Relaxed point defects in RuTi31Sc8N40 (P4/m)

Each is one defect in a periodic cell, named by the atoms that it adds and removes. Nearby atoms may have rearranged, and its site needn't be the most stable one. Unless it was free, the lattice is the bulk crystal's, which may come from another functional.

One N vacancy (N79Ru2Sc16Ti62), relaxed in r2SCAN:
159
Lattice="0 13.5318 0 -13.5318 -13.5318 0 13.5318 13.5318 8.5816" pbc="T T T"
N -12.848 -11.501 0.011
Ti -12.188 -9.416 0.005
Ti -9.451 -8.093 0
N -11.513 -7.48 0
Ti -6.766 -6.766 0.002
N -8.76 -6.096 0.001
Sc -10.843 -5.424 -0.001
N -6.096 -4.771 0.001
Ti -8.093 -4.081 0
Sc -5.424 -2.689 -0.001
N -7.48 -2.018 0
Ti -9.416 -1.343 0.005
N -11.501 -0.684 0.011
N -2.031 0.684 0.011
Ti -4.115 1.343 0.005
N -6.052 2.018 0
Sc -8.107 2.689 -0.001
Ti -5.439 4.081 0
N -7.435 4.771 0.001
Sc -2.689 5.424 -0.001
N -4.771 6.096 0.001
N -2.018 7.48 0
Ti -4.081 8.093 0
Ti -1.343 9.416 0.005
N -0.684 11.501 0.011
Ru 0 0 0.186
N -9.47 -8.08 2.145
N -6.766 -6.766 2.145
Ti -8.763 -6.099 2.145
Ti -6.099 -4.769 2.145
N -8.08 -4.062 2.145
Sc -3.371 -3.371 2.145
N -5.461 -2.7 2.145
Ti -7.461 -1.998 2.145
N -9.497 -1.313 2.145
N -2.676 -1.297 2.145
Ti -4.731 -0.645 2.145
N -6.766 0 2.145
Ti -8.801 0.645 2.145
Ti -2.023 0.676 2.145
N -4.035 1.313 2.145
Ti -6.071 1.998 2.145
Ti 0.676 2.023 2.145
N -8.071 2.7 2.145
N -1.297 2.676 2.145
Sc -3.371 3.371 2.145
Sc 3.371 3.371 2.145
N 1.313 4.035 2.145
N -5.452 4.062 2.145
Ti -0.645 4.731 2.145
Ti -7.433 4.769 2.145
N -2.7 5.461 2.145
Ti -4.769 6.099 2.145
Ti 1.998 6.071 2.145
N 0 6.766 2.145
Ti -1.998 7.461 2.145
N -4.062 8.08 2.145
N 2.7 8.071 2.145
Ti 0.645 8.801 2.145
N -1.313 9.497 2.145
Sc 3.371 10.161 2.145
N 1.297 10.856 2.145
Ti -0.676 11.509 2.145
Ti 2.023 12.856 2.145
N 2.676 14.828 2.145
Ru 0 0 4.104
Ti -6.766 -6.766 4.289
N -6.096 -4.771 4.29
Sc -5.424 -2.689 4.291
Ti -2.636 -1.302 4.3
N -4.705 -0.641 4.292
N -2.031 0.684 4.279
Ti -4.115 1.343 4.286
N -6.052 2.018 4.291
N 0.684 2.031 4.279
Ti -1.302 2.636 4.3
N -3.388 3.329 4.292
N 3.329 3.388 4.292
Ti -5.439 4.081 4.291
Ti 1.343 4.115 4.286
N -0.641 4.705 4.292
Sc -2.689 5.424 4.291
Ti 4.081 5.439 4.291
N -4.771 6.096 4.29
N 2.018 6.052 4.291
Ti 0 6.766 4.296
N 4.771 7.435 4.29
N -2.018 7.48 4.291
Ti -4.081 8.093 4.291
Sc 2.689 8.107 4.291
N 0.641 8.827 4.292
Ti -1.343 9.416 4.286
Ti 5.439 9.451 4.291
N -3.329 10.144 4.292
N 3.388 10.203 4.292
Ti 1.302 10.896 4.3
N -0.684 11.501 4.279
N 6.052 11.513 4.291
Ti 4.115 12.188 4.286
N 2.031 12.848 4.279
Ti 6.766 13.532 4.296
N 4.705 14.172 4.292
Ti 2.636 14.834 4.3
Sc 5.424 16.221 4.291
N 6.096 18.303 4.29
N -2.695 -1.304 6.436
N 0 0 6.436
Ti -1.97 0.663 6.436
Ti 0.663 1.97 6.436
N -1.304 2.695 6.436
Sc -3.377 3.365 6.436
Sc 3.365 3.377 6.436
N 1.312 4.047 6.436
Ti -0.643 4.721 6.436
N -2.699 5.456 6.436
N 4.059 5.452 6.436
Ti 2.006 6.078 6.436
N 0 6.766 6.436
N 6.766 6.766 6.436
Ti 4.778 7.432 6.436
Ti -2.006 7.453 6.436
N 2.699 8.076 6.436
Ti 0.643 8.81 6.436
Ti 7.432 8.754 6.436
N -1.312 9.485 6.436
N 5.452 9.473 6.436
Sc -3.365 10.155 6.436
Sc 3.377 10.167 6.436
N 1.304 10.837 6.436
N 8.076 10.833 6.436
Ti 6.078 11.526 6.436
Ti -0.663 11.561 6.436
N 4.047 12.22 6.436
Ti 1.97 12.869 6.436
Ti 8.81 12.888 6.436
N 6.766 13.532 6.436
Ti 4.721 14.175 6.436
N 2.695 14.835 6.436
N 9.485 14.843 6.436
Ti 7.453 15.537 6.436
N 5.456 16.23 6.436
N 8.08 17.591 6.436
Ti 6.1 18.31 6.436
Ti 8.754 19.632 6.436
N 9.473 21.612 6.436
N 3.329 3.388 8.581
Ti 0 6.766 8.577
N 0.641 8.827 8.58
N 3.388 10.203 8.581
Ti 1.302 10.896 8.572
Ti 10.896 12.23 8.572
N 8.827 12.891 8.58
Ti 6.766 13.532 8.577
N 4.705 14.172 8.58
Ti 2.636 14.834 8.572
Ti 12.23 16.168 8.572
N 10.144 16.86 8.581
N 12.891 18.236 8.58
N 10.203 23.676 8.581
